Relaxed structures from a DFT study of the asymmetric 61.9° grain boundary (1 -5 5)/(-7 -1 1) (Σ17) in CsCl-type ScAl

They can include metastable forms and reference structures, such as a clean host or a free molecule. Learned potentials proposed many of the starting structures, and made any amorphous part.

A form of the boundary (136 Al and 136 Sc atoms), relaxed in r2SCAN:
272
Lattice="9.5328 0 -0.0062 2.3832 17.0194 -0.0011 -0.1872 5.4022 32.7311" pbc="T T T"
Al 8.288 8.395 0.077
Sc 10.681 10.118 0.311
Sc 5.997 10.214 0.265
Al 3.576 11.709 0.344
Sc 5.939 13.483 0.646
Al 8.335 11.87 0.691
Sc 10.74 13.415 0.651
Al 3.569 15.155 0.891
Al 8.344 15.094 0.966
Sc 5.973 16.856 1.149
Sc 10.704 16.816 1.162
Al 1.19 1.565 1.443
Al 5.971 1.513 1.46
Sc 3.547 3.253 1.627
Sc 8.373 3.247 1.693
Al 5.973 4.845 1.86
Sc 3.6 6.538 1.923
Al 1.212 5.003 2.023
Sc 8.327 6.504 2.239
Al 5.948 8.239 2.264
Al 1.218 8.008 2.501
Sc 3.528 9.843 2.654
Sc 8.359 9.758 2.7
Al 6.025 11.547 2.886
Sc 3.565 13.011 2.871
Al 10.634 11.55 2.994
Al 5.857 14.726 3.173
Sc 8.312 13.268 3.265
Al 10.777 14.726 3.272
Sc 3.526 16.551 3.457
Sc 8.321 16.412 3.57
Al 3.506 1.231 3.677
Al 8.274 1.229 3.701
Sc 5.89 2.868 3.992
Sc 1.081 2.983 4.103
Al 3.473 4.75 4.161
Sc 5.842 6.288 4.294
Al 8.178 4.61 4.451
Al 3.43 7.649 4.611
Sc 1.076 6.108 4.905
Al 8.233 7.659 4.86
Sc 5.846 9.511 4.942
Sc 10.673 9.401 5.06
Al 8.293 11.17 5.274
Al 3.488 11.334 5.301
Al 3.485 14.271 5.313
Sc 6.09 13.002 5.58
Sc 10.489 13.01 5.64
Sc 5.827 16.119 5.611
Sc 10.82 16.282 5.763
Al 8.159 17.733 6.108
Al 3.632 18.023 6.105
Sc 3.586 2.734 6.163
Sc 8.107 2.387 6.43
Al 5.977 4.524 6.382
Al 8.327 14.963 6.415
Al 5.952 7.175 6.933
Sc 3.287 5.699 7.198
Sc 3.568 8.982 7.163
Al 1.071 3.59 7.325
Sc 8.486 5.691 7.268
Sc 8.237 9.071 7.276
Al 3.643 15.623 7.418
Al 5.841 10.857 7.532
Al 10.767 10.794 7.576
Al 1.126 7.629 7.944
Al 5.859 17.631 7.901
Sc 8.353 12.508 8.041
Sc 3.489 12.722 8.009
Al 5.735 2.756 8.119
Sc 10.584 15.011 8.533
Sc 6.131 14.838 8.58
Sc 8.477 17.239 8.943
Sc 3.23 17.852 8.974
Al 5.828 8.48 9.099
Sc 3.258 3.028 9.45
Sc 8.292 3.022 9.476
Sc 5.831 5.323 9.506
Al 3.77 10.354 9.564
Al 7.83 10.276 9.682
Sc 1.073 5.271 9.788
Al 5.885 12.26 9.862
Al 10.64 12.481 9.888
Al 3.542 15.026 10.097
Sc 3.374 7.486 10.184
Sc 8.303 7.459 10.155
Sc 10.57 9.697 10.263
Al 8.398 14.743 10.285
Al 5.81 17.233 10.505
Al 10.67 17.151 10.703
Al 5.759 2.565 10.912
Al 1.04 2.586 11.24
Sc 5.769 9.891 11.509
Sc 8.202 12.282 11.547
Sc 3.532 12.396 11.492
Al 3.546 4.94 11.555
Al 8.147 4.95 11.563
Sc 5.886 14.592 11.848
Al 5.849 7.045 11.917
Al 1.054 7.382 12.007
Sc 10.737 14.521 11.986
Sc 8.203 16.905 12.284
Al 8.456 9.507 12.392
Al 3.123 9.571 12.412
Sc 3.53 16.853 12.37
Sc 8.139 2.21 12.723
Sc 3.489 2.189 12.766
Al 10.644 11.611 12.816
Sc 5.837 4.431 13.218
Sc 1.094 4.694 13.193
Al 5.844 12.071 13.295
Al 8.201 14.264 13.604
Sc 8.186 6.934 13.716
Sc 3.482 6.965 13.691
Al 3.647 14.226 13.706
Al 5.907 16.549 14.049
Al 10.603 16.592 14.007
Sc 5.841 9.148 14.256
Sc 1.021 9.163 14.322
Al 3.422 19.003 14.352
Al 8.229 18.834 14.475
Sc 3.442 11.455 14.665
Sc 8.26 11.458 14.672
Al 8.249 4.204 14.848
Al 3.469 4.243 14.882
Sc 10.65 13.81 15.055
Al 5.834 6.389 15.341
Sc 5.936 13.969 15.378
Al 1.06 6.547 15.462
Sc 8.269 16.24 15.714
Sc 3.481 16.329 15.679
Al 3.357 8.873 15.933
Al 8.236 8.835 15.993
Sc 5.82 18.619 16.115
Sc 10.637 18.583 16.139
Al 5.854 11.211 16.365
Al 10.62 11.211 16.359
Sc 1.071 3.839 16.591
Sc 5.888 3.804 16.616
Al 3.472 13.587 16.738
Al 8.351 13.549 16.798
Sc 3.439 6.183 17.016
Sc 8.227 6.093 17.052
Al 10.648 15.875 17.269
Sc 5.771 8.453 17.353
Al 5.874 16.034 17.39
Sc 1.058 8.612 17.676
Al 8.239 18.179 17.849
Al 3.459 18.219 17.883
Sc 3.447 10.964 18.058
Sc 8.266 10.967 18.066
Al 3.479 3.588 18.255
Al 8.285 3.42 18.379
Sc 10.687 13.26 18.409
Sc 5.867 13.274 18.475
Al 1.105 5.831 18.724
Al 5.8 5.874 18.682
Al 8.061 8.196 19.024
Sc 3.522 15.488 19.015
Sc 8.225 15.458 19.04
Al 3.507 8.159 19.127
Al 5.864 10.352 19.436
Sc 10.614 17.729 19.538
Sc 5.87 17.991 19.513
Al 1.063 10.812 19.915
Sc 3.568 20.213 20.007
Sc 8.219 20.233 19.965
Al 3.251 12.916 20.339
Al 8.584 12.852 20.319
Sc 3.505 5.517 20.447
Sc 8.177 5.57 20.361
Sc 0.971 7.902 20.745
Al 10.653 15.041 20.724
Al 5.859 15.377 20.814
Sc 5.822 7.831 20.883
Sc 8.176 10.026 21.239
Sc 3.505 10.141 21.184
Sc 5.939 12.531 21.222
Al 3.561 17.473 21.168
Al 8.162 17.482 21.175
Al 10.667 19.837 21.49
Al 5.949 19.857 21.818
Al 1.037 5.271 22.028
Al 5.897 5.19 22.226
Al 3.31 7.68 22.446
Sc 1.137 12.725 22.468
Sc 8.334 14.936 22.547
Al 8.166 7.397 22.634
Sc 3.405 14.963 22.576
Al 1.068 9.942 22.843
Al 5.822 10.162 22.869
Sc 10.635 17.151 22.942
Al 3.877 12.147 23.049
Al 7.938 12.068 23.167
Sc 5.877 17.099 23.225
Sc 3.415 19.401 23.255
Sc 8.449 19.394 23.281
Al 5.879 13.943 23.631
Sc 8.477 4.571 23.756
Sc 3.231 5.183 23.788
Sc 1.123 7.412 24.198
Sc 5.577 7.584 24.151
Al 5.973 19.666 24.612
Sc 8.219 9.7 24.722
Sc 3.354 9.915 24.69
Al 5.849 4.791 24.83
Al 10.581 14.793 24.787
Al 0.94 11.629 25.155
Al 5.866 11.565 25.199
Al 8.065 6.799 25.312
Al 10.637 18.833 25.406
Sc 3.47 13.352 25.454
Sc 3.222 16.732 25.463
Sc 8.421 16.723 25.533
Sc 8.14 13.441 25.568
Al 5.756 15.247 25.798
Al 3.38 7.46 26.316
Al 5.73 17.898 26.349
Sc 3.601 20.036 26.301
Al 8.075 4.4 26.626
Al 3.549 4.69 26.623
Sc 8.121 19.688 26.568
Sc 0.888 6.14 26.968
Sc 5.881 6.304 27.12
Sc 1.219 9.412 27.09
Sc 5.617 9.421 27.151
Al 8.223 8.151 27.418
Al 8.22 11.088 27.43
Al 3.415 11.252 27.457
Sc 1.035 13.022 27.671
Sc 5.862 12.912 27.789
Sc 10.632 16.315 27.826
Al 3.475 14.763 27.871
Al 8.278 14.774 28.12
Al 3.529 17.813 28.28
Sc 5.866 16.135 28.437
Al 8.234 17.672 28.569
Sc 10.626 19.44 28.628
Sc 5.818 19.554 28.739
Al 3.434 21.193 29.029
Al 8.202 21.192 29.054
Sc 3.387 6.01 29.161
Sc 8.182 5.871 29.273
Al 0.93 7.696 29.459
Sc 3.395 9.155 29.466
Al 5.851 7.696 29.557
Al 1.073 10.872 29.737
Al 5.682 10.876 29.845
Sc 8.143 9.412 29.86
Sc 3.349 12.665 30.031
Sc 8.18 12.58 30.077
Al 10.49 14.415 30.23
Al 5.759 14.184 30.466
Sc 3.38 15.919 30.492
Al 10.495 17.42 30.707
Sc 8.108 15.884 30.808
Al 5.735 17.578 30.871
Sc 3.335 19.176 31.037
Sc 8.161 19.169 31.104
Al 5.737 20.909 31.271
Al 10.517 20.858 31.288
Sc 1.003 5.606 31.569
Sc 5.734 5.567 31.582
Al 3.364 7.329 31.765
Al 8.139 7.268 31.84
Al 3.372 10.553 32.04
Sc 5.768 8.94 32.085
Sc 0.968 9.008 32.079
Al 8.131 10.714 32.387
Sc 1.027 12.305 32.419
Sc 5.71 12.208 32.466
Al 3.42 14.027 32.654

A form of the boundary (126 Al and 126 Sc atoms), relaxed in r2SCAN:
252
Lattice="9.5328 0 -0.0023 2.3832 17.0194 -0.0099 -2.2857 -2.2165 30.4832" pbc="T T T"
Al 0 0 0
Al 4.766 0 0
Sc 2.396 1.679 0.008
Sc 9.513 15.324 -0.01
Sc 7.167 1.71 0.384
Al 4.766 3.372 0.378
Al 9.605 3.354 0.512
Sc 2.423 5.135 0.603
Sc 7.175 5.051 0.824
Al 4.851 6.877 0.813
Sc 2.43 8.388 1.02
Al 9.617 6.757 1.191
Al 4.865 9.854 1.195
Sc 7.229 8.299 1.496
Sc 2.461 11.582 1.488
Al 9.615 9.958 1.702
Sc 7.171 11.577 1.693
Al 4.808 13.312 1.765
Al 9.597 13.138 2.004
Sc 2.401 14.992 2.111
Sc 7.18 14.973 2.182
Al 4.778 16.761 2.165
Sc 4.795 1.407 2.572
Sc 9.492 1.394 2.639
Al 2.365 2.986 2.553
Al 9.537 16.696 2.583
Sc 4.683 4.779 2.907
Al 7.092 3.188 3.083
Sc 9.549 4.671 3.101
Al 2.284 6.527 3.162
Al 7.105 6.146 3.632
Sc 4.781 7.994 3.633
Al 2.266 9.651 3.697
Sc 4.678 11.169 3.824
Sc 9.424 7.999 3.882
Al 7.091 9.736 4.132
Al 2.388 12.844 4.109
Al 7.04 12.765 4.286
Sc 4.781 14.716 4.321
Sc 9.519 11.286 4.362
Sc 9.509 14.49 4.498
Al 2.291 16.375 4.663
Al 7.279 16.432 4.664
Sc 2.407 1.068 4.794
Sc 7.205 1.182 5.086
Al 4.844 2.892 5.148
Sc 2.471 4.387 5.112
Al 0.098 2.878 5.332
Al 4.866 5.796 5.618
Al 9.642 5.741 5.841
Sc 7.21 4.209 5.938
Sc 2.394 7.704 5.899
Sc 7.268 7.473 6.237
Al 4.885 9.44 6.341
Al 4.851 12.466 6.326
Sc 2.244 11.053 6.545
Sc 2.547 14.3 6.628
Sc 7.079 14.356 6.645
Sc 7.407 11.09 6.744
Al 9.568 9.171 6.841
Al 9.569 16.022 6.88
Al 4.803 16.111 6.909
Sc 0.085 0.789 7.204
Sc 4.722 0.855 7.18
Al 9.575 13.143 7.293
Al 2.365 2.646 7.353
Al 2.346 5.436 7.714
Sc 4.995 3.883 8.198
Sc 4.753 7.108 8.182
Sc 9.338 3.875 8.285
Al 9.555 6.876 8.306
Al 7.178 1.712 8.364
Al 4.823 13.91 8.538
Sc 2.307 8.804 8.786
Sc 4.832 11 8.878
Al 7.178 5.788 8.967
Sc 7.358 8.753 8.952
Al 2.888 15.774 8.993
Al 6.732 15.806 8.987
Al 2.41 0.708 9.149
Sc 9.594 11.01 9.187
Sc 2.286 13.071 9.552
Sc 7.36 13.089 9.554
Sc 9.58 15.691 9.664
Al 2.385 6.273 10.11
Sc -0.141 1.173 10.416
Sc 4.96 1.178 10.416
Sc 2.424 3.376 10.355
Al 9.687 8.395 10.607
Al 4.758 8.671 10.561
Sc 7.16 3.409 10.774
Al 2.633 10.663 10.896
Al 7.044 10.7 10.991
Al 4.838 12.949 11.113
Sc 5.002 5.738 11.171
Sc 9.327 5.655 11.17
Al 9.575 13.236 11.303
Al 7.345 15.346 11.549
Al 2.288 15.378 11.558
Al 2.385 0.838 11.913
Al 7.197 0.445 12.032
Sc 7.173 7.986 11.951
Sc 2.483 8.115 12.215
Al 4.612 3.142 12.448
Sc 9.645 10.555 12.417
Al 0.205 3.1 12.477
Sc 4.795 10.493 12.743
Al 2.433 5.235 12.767
Sc 2.481 12.778 12.907
Sc 7.155 12.815 12.994
Al 7.138 5.393 13.131
Sc 4.811 15.111 13.094
Al 9.524 7.818 13.519
Sc 9.609 14.993 13.524
Sc 4.729 0.369 13.6
Al 4.891 7.681 13.641
Sc 0.103 0.339 13.741
Sc 7.174 2.634 13.946
Al 7.312 10.058 14.043
Sc 2.414 2.693 14.288
Al 2.358 10.204 14.342
Sc 0.111 5.143 14.59
Sc 4.702 5.016 14.679
Al 9.693 12.304 14.681
Al 4.727 12.58 14.719
Al 2.588 14.667 15.079
Al 7.084 14.874 15.067
Sc 2.404 7.351 15.174
Sc 7.219 7.436 15.308
Al 2.538 -0.087 15.414
Al 7.035 0.119 15.402
Al 4.896 2.206 15.762
Al -0.07 2.482 15.801
Sc 4.921 9.77 15.802
Sc 9.512 9.643 15.892
Al 7.265 4.583 16.14
Sc 7.209 12.093 16.193
Al 2.311 4.729 16.439
Sc 2.449 12.152 16.535
Sc 9.52 14.447 16.74
Al 4.732 7.105 16.84
Sc 4.894 14.417 16.882
Sc 0.014 -0.207 16.957
Al 0.099 6.968 16.962
Sc 4.812 -0.325 17.387
Al 2.484 9.394 17.351
Sc 2.468 1.971 17.487
Sc 7.142 2.008 17.574
Sc 4.828 4.293 17.738
Al 7.19 9.551 17.715
Al 5.011 11.644 18.033
Al 9.418 11.686 18.004
Sc -0.022 4.231 18.064
Sc 7.14 6.671 18.267
Al 2.426 14.341 18.45
Sc 2.45 6.801 18.53
Al 7.237 13.949 18.569
Al 2.278 -0.56 18.932
Al 7.335 -0.592 18.923
Al 0.048 1.551 19.179
Sc 4.62 9.048 19.31
Sc 0.295 9.131 19.312
Al 4.785 1.838 19.369
Al 2.579 4.086 19.49
Al 6.99 4.124 19.585
Sc 2.463 11.378 19.707
Al 4.865 6.115 19.92
Al -0.064 6.391 19.875
Sc 7.199 11.411 20.127
Sc 4.663 13.609 20.066
Sc 9.764 13.614 20.066
Al 7.238 8.513 20.371
Sc 0.043 -0.904 20.817
Sc 2.262 1.697 20.928
Sc 7.336 1.716 20.93
Sc 0.029 3.776 21.294
Al 7.213 14.079 21.333
Al 2.891 -1.02 21.495
Al 6.735 -0.988 21.489
Sc 2.265 6.033 21.529
Al 2.445 8.998 21.515
Sc 4.791 3.786 21.603
Sc 7.316 5.982 21.695
Al 4.799 0.876 21.943
Al 2.445 13.074 22.118
Al 0.068 7.91 22.176
Sc 0.285 10.911 22.196
Sc 4.87 7.678 22.3
Sc 4.628 10.903 22.283
Al 7.277 9.35 22.767
Al 7.258 12.14 23.129
Al 0.048 1.643 23.188
Sc 4.901 13.931 23.302
Sc 9.538 13.998 23.277
Al 4.82 -1.324 23.572
Al 0.054 -1.236 23.601
Al 0.055 5.615 23.64
Sc 2.216 3.696 23.738
Sc 2.544 0.43 23.837
Sc 7.076 0.486 23.854
Sc 7.379 3.733 23.936
Al 4.737 5.347 24.14
Al 4.772 2.32 24.156
Sc 2.355 7.314 24.244
Sc 2.412 10.577 24.543
Sc 7.229 7.082 24.582
Al -0.019 9.045 24.64
Al 4.757 8.99 24.863
Al 9.525 11.908 25.149
Al 4.779 11.894 25.333
Sc 7.152 10.399 25.369
Sc 2.418 13.604 25.396
Sc 7.216 13.718 25.687
Al 2.344 -1.645 25.818
Al 7.332 -1.589 25.818
Sc 0.114 0.296 25.984
Sc 0.104 3.5 26.12
Sc 4.842 0.071 26.16
Al 2.583 2.021 26.195
Al 2.531 5.05 26.35
Al 7.235 1.942 26.373
Sc 0.199 6.787 26.6
Sc 4.945 3.617 26.658
Al 7.356 5.135 26.784
Sc 4.842 6.792 26.848
Al 2.518 8.641 26.85
Al 7.339 8.259 27.319
Sc 0.074 10.115 27.38
Al 2.531 11.598 27.398
Sc 4.94 10.007 27.574
Sc 0.131 13.392 27.842
Al 0.086 -1.91 27.899
Al 7.258 11.8 27.928
Sc 4.828 13.379 27.909
Al 4.844 -1.974 28.316
Sc 2.443 -0.187 28.299
Sc 7.222 -0.206 28.371
Al 0.026 1.649 28.477
Al 4.814 1.474 28.717
Sc 2.452 3.209 28.788
Al 0.008 4.828 28.779
Sc 7.162 3.205 28.993
Sc 2.394 6.487 28.985
Al 4.758 4.932 29.286
Al 0.006 8.029 29.291
Sc 7.192 6.398 29.462
Al 4.772 7.909 29.668
Sc 2.448 9.735 29.657
Sc 7.2 9.652 29.878
Al 0.018 11.432 29.969
Al 4.857 11.415 30.104
Sc 2.456 13.077 30.097

A form of the boundary (126 Al and 126 Sc atoms), relaxed in r2SCAN:
252
Lattice="9.5328 0 -0.0008 2.3832 17.0194 -0.0076 -2.3168 -2.6568 30.7281" pbc="T T T"
Al 0 0 0
Al 4.766 0 0
Sc 7.151 1.616 0.008
Sc 2.372 1.672 0.008
Sc 9.541 15.335 -0.009
Sc 4.762 15.39 -0.009
Al 4.783 3.245 0.372
Al 9.504 3.276 0.37
Sc 2.392 5.077 0.537
Sc 7.134 5.033 0.606
Al 9.476 6.733 1.03
Al 4.808 6.772 1.099
Sc 2.338 8.326 1.089
Sc 7.183 8.456 1.097
Al 4.735 9.896 1.51
Sc 2.407 11.622 1.632
Sc 7.121 11.624 1.594
Al 9.547 10.016 1.722
Al 4.769 13.27 2.04
Al 9.531 13.192 2.106
Sc 2.377 15.054 2.268
Sc 7.179 15.058 2.272
Al 2.398 -0.126 2.435
Al 7.171 -0.186 2.49
Al 7.173 2.891 2.517
Sc 4.804 1.378 2.634
Sc 9.536 1.388 2.622
Al 2.405 2.915 2.579
Sc 4.714 4.588 2.925
Sc 9.638 4.616 2.936
Al 7.154 6.499 3.045
Al 2.436 6.436 3.189
Sc 9.533 7.943 3.765
Sc 4.822 8.001 3.77
Al 2.358 9.595 3.836
Al 7.241 9.664 3.831
Sc 4.787 11.142 4.131
Al 7.137 12.837 4.225
Al 2.465 12.86 4.246
Sc 9.58 11.306 4.455
Sc 4.795 14.813 4.472
Sc 9.555 14.684 4.58
Sc 7.179 4.428 4.772
Al 2.399 16.558 4.848
Al 2.411 4.371 4.865
Al 7.186 16.55 4.86
Sc 2.419 1.4 5.034
Sc 7.167 1.315 5.12
Al 4.775 3.032 5.444
Al 9.577 3.002 5.412
Al 9.62 5.622 5.633
Al 4.736 5.652 5.57
Sc 2.432 7.325 6.003
Sc 7.153 7.409 5.995
Al 4.789 12.518 6.54
Sc 2.345 10.893 6.618
Sc 7.253 10.913 6.603
Al 9.571 9.016 6.72
Sc 2.512 14.343 6.698
Sc 7.078 14.328 6.699
Al 4.789 9.099 6.796
Al 4.798 16.238 7.023
Al 9.553 16.075 7.114
Al 9.567 13.076 7.324
Sc 0.061 1.063 7.436
Sc 4.756 1.064 7.431
Sc 2.4 3.771 7.548
Sc 7.198 3.876 7.542
Sc 4.822 6.396 8.255
Sc 9.547 6.474 8.279
Al 4.8 13.994 8.654
Sc 7.119 8.625 8.821
Sc 2.473 8.587 8.858
Al 7.168 1.195 8.962
Sc 9.571 10.757 9.046
Al 2.806 15.817 9.038
Al 6.796 15.82 9.045
Sc 4.795 10.971 9.13
Al 2.415 0.872 9.199
Al 0.038 3.576 9.293
Al 4.789 3.557 9.28
Sc 2.28 12.981 9.56
Sc 7.324 12.984 9.571
Al 2.415 5.766 9.811
Al 7.187 5.883 9.847
Sc 9.569 15.427 9.989
Al 4.817 8.254 10.518
Al 9.538 8.262 10.509
Sc -0.056 0.984 10.738
Sc 4.872 0.988 10.759
Al 7.253 10.49 10.944
Al 2.349 10.498 10.967
Sc 2.421 3.084 11.061
Sc 7.167 3.242 11.064
Al 4.792 13.143 11.224
Al 9.58 12.723 11.332
Sc 0.045 5.498 11.54
Sc 4.787 5.501 11.552
Al 2.658 15.169 11.629
Al 6.961 15.185 11.658
Al 2.412 0.19 12
Sc 2.394 7.776 12.065
Sc 7.195 7.819 12.119
Al 7.171 0.51 12.313
Sc 4.805 10.33 12.479
Sc 9.56 10.187 12.661
Al 0.005 2.904 12.818
Al 4.814 2.902 12.865
Sc 2.481 12.59 13.022
Sc 7.123 12.573 12.962
Al 2.394 5.094 13.227
Al 7.212 5.151 13.253
Sc 9.599 14.856 13.302
Al 4.785 7.61 13.634
Sc 4.786 14.773 13.625
Al 9.569 7.458 13.723
Sc 0.093 0.119 13.836
Sc 4.715 0.127 13.892
Al 2.485 9.842 14.165
Al 7.11 9.929 14.231
Sc 2.389 2.407 14.309
Sc 7.2 2.487 14.445
Al 9.528 12.281 14.684
Al 4.843 12.083 14.769
Sc 0.033 4.832 14.944
Sc 4.804 4.954 14.852
Al 7.288 14.505 15.098
Al 2.337 14.578 15.233
Sc 2.43 7.15 15.357
Sc 7.166 7.2 15.37
Al 7.26 -0.229 15.494
Al 2.309 -0.155 15.629
Sc 9.564 9.517 15.782
Sc 4.793 9.395 15.874
Al 0.068 2.068 16.043
Al 4.754 2.266 15.958
Sc 2.397 11.862 16.282
Sc 7.208 11.942 16.417
Al 2.487 4.42 16.495
Al 7.112 4.508 16.562
Sc 4.881 14.223 16.834
Sc 9.504 14.23 16.891
Al 0.027 6.891 17.004
Sc 4.81 -0.424 17.101
Al 4.812 6.739 17.093
Sc -0.003 -0.507 17.425
Al 2.385 9.198 17.474
Al 7.203 9.255 17.499
Sc 7.116 1.759 17.704
Sc 2.474 1.776 17.764
Al 4.783 11.447 17.862
Al 9.591 11.445 17.909
Sc 0.036 4.162 18.065
Sc 4.792 4.02 18.247
Al 2.425 13.839 18.414
Sc 2.401 6.531 18.608
Sc 7.203 6.573 18.662
Al 7.185 14.159 18.726
Al 2.636 -0.836 19.069
Al 6.939 -0.819 19.098
Sc 4.81 8.848 19.175
Sc 9.552 8.851 19.187
Al 0.016 1.626 19.395
Al 4.805 1.207 19.503
Sc 2.429 11.107 19.663
Sc 7.176 11.265 19.666
Al 2.344 3.859 19.783
Al 7.248 3.851 19.759
Sc 4.725 13.362 19.967
Sc 9.653 13.365 19.988
Al 0.059 6.087 20.218
Al 4.78 6.095 20.209
Sc 0.027 -1.078 20.738
Al 2.41 8.467 20.88
Al 7.182 8.583 20.916
Sc 2.273 1.365 21.156
Sc 7.317 1.368 21.167
Al 4.808 10.792 21.447
Al 9.559 10.773 21.433
Al 7.181 13.477 21.528
Sc 4.801 3.379 21.597
Al 2.8 -1.471 21.682
Al 6.791 -1.468 21.689
Sc 0.025 3.592 21.681
Al 2.429 13.155 21.765
Sc 2.478 5.724 21.906
Sc 7.124 5.762 21.868
Al 4.797 0.356 22.073
Sc 0.049 7.875 22.447
Sc 4.774 7.953 22.472
Sc 2.399 10.473 23.185
Sc 7.197 10.578 23.179
Sc 4.841 13.286 23.296
Sc 9.536 13.286 23.291
Al 0.03 1.273 23.402
Al 0.044 -1.725 23.612
Al 4.799 -1.889 23.703
Al 4.807 5.251 23.931
Sc 2.518 0.022 24.028
Sc 7.084 0.006 24.028
Al 0.025 5.334 24.007
Sc 2.344 3.437 24.123
Sc 7.252 3.456 24.109
Al 4.808 1.832 24.187
Sc 2.443 6.941 24.732
Sc 7.165 7.024 24.724
Al -0.024 8.727 25.094
Al 4.861 8.697 25.157
Al 0.02 11.347 25.314
Al 4.821 11.317 25.283
Sc 2.43 13.034 25.607
Sc 7.178 12.949 25.692
Al 2.41 -2.201 25.867
Al 7.197 -2.209 25.879
Al 7.185 9.978 25.862
Sc 2.417 9.921 25.954
Sc 0.041 -0.335 26.146
Sc 4.801 -0.463 26.255
Sc 0.017 3.043 26.271
Al 2.459 1.512 26.502
Al 7.131 1.489 26.481
Sc 4.81 3.208 26.595
Al 2.356 4.685 26.896
Al 7.238 4.754 26.891
Sc 4.774 6.348 26.957
Sc 0.064 6.406 26.961
Al 7.16 7.913 27.538
Al 2.442 7.85 27.682
Sc -0.042 9.733 27.79
Sc 4.883 9.761 27.802
Al 7.191 11.435 28.148
Sc 0.06 12.961 28.105
Sc 4.793 12.972 28.093
Al 2.424 11.458 28.209
Al 2.426 14.535 28.237
Al 7.198 14.475 28.292
Sc 2.418 -0.708 28.455
Sc 7.219 -0.705 28.459
Al 0.066 1.158 28.621
Al 4.827 1.079 28.687
Al 0.05 4.333 29.005
Sc 2.475 2.725 29.133
Sc 7.189 2.727 29.095
Al 4.861 4.453 29.216
Sc 2.413 5.894 29.629
Sc 7.259 6.023 29.638
Al 4.788 7.577 29.628
Al 0.121 7.616 29.697
Sc 2.463 9.316 30.121
Sc 7.205 9.272 30.19
Al 0.093 11.073 30.356
Al 4.814 11.104 30.355
